Cubic Cs3TeO4H from first principles

This crystal was derived from Cs3SO4F (P-43m; itself a constructed crystal) by replacing F by H, then replacing S by Te.

Our DFT code relaxed the cell in HSE06, with our DFT code's soft PAW datasets, plane waves to 420 eV, Gaussian smearing of 0.02 eV. That geometry also served for mBJ (VASP). A copy was also relaxed with r2SCAN (our DFT code) and the machine-learned potential MACE-MPA-0.

Computing times, on virtual CPUs of a shared AMD EPYC server
Method | k-points | One run
HSE06 (our DFT code) | 4×4×4 | 44 s on 2 CPUs
HSE06 (VASP) | 3×3×3 | not given
r2SCAN (our DFT code) | 4×4×4 | 21 s on 1 CPU
mBJ (VASP) | 4×4×4 | not given
mBEEF (VASP) | 4×4×4 | not given
B1WC (VASP) | 3×3×3 | not given
MACE-MPA-0 | n/a | under 1 s on 1 CPU
One run is the wall time to compute the 9-atom cell from scratch, at fixed geometry with those k-points, plus any analysis of its bands, orbitals and charges, which differs between methods. Semilocal runs correct the energies, forces and stresses of HSE06 (VASP) and B1WC (VASP) for a coarse k-mesh, and a single run's time leaves them out.

Spin-orbit coupling is left out of the properties listed below, though the crystal holds Te.

data_Cs3TeO4H
_symmetry_space_group_name_H-M 'P-43m'
_symmetry_Int_Tables_number 215
_cell_length_a 6.286
_cell_length_b 6.286
_cell_length_c 6.286
_cell_angle_alpha 90
_cell_angle_beta 90
_cell_angle_gamma 90
loop_
_atom_site_label
_atom_site_fract_x
_atom_site_fract_y
_atom_site_fract_z
O1 0.1668 0.1668 0.1668
H1 0.5 0.5 0.5
Te1 0 0 0
Cs1 0 0.5 0.5

Cs has 2 H at 3.14 and 4 O at 3.14 Å; Te has 4 O at 1.82 Å.

At 0 K, HSE06 finds no imaginary vibration at the zone centre, though MACE-MPA-0 finds a vibration that is very soft or unstable.

Property | Method and value
Band gap (eV) | HSE06 gives 2.01, r2SCAN gives 1.07, mBJ gives 3.50
Formation energy (eV/atom) | HSE06 gives −1.124, r2SCAN gives −1.243, MACE-MPA-0 gives −1.289
Volume per atom (Å³) | HSE06 gives 27.60, r2SCAN gives 27.09, MACE-MPA-0 gives 27.01
Bulk modulus (GPa) | MACE-MPA-0 gives 18
Harmonic-mean electron mass (m_e) | r2SCAN gives 0.968, mBJ gives 1.536
Harmonic-mean hole mass (m_e) | r2SCAN gives 0.74, mBJ gives 1.21
Shear modulus (GPa) | MACE-MPA-0 gives 9

In HSE06 the gap is indirect; the conduction edge is mainly O p and Te s.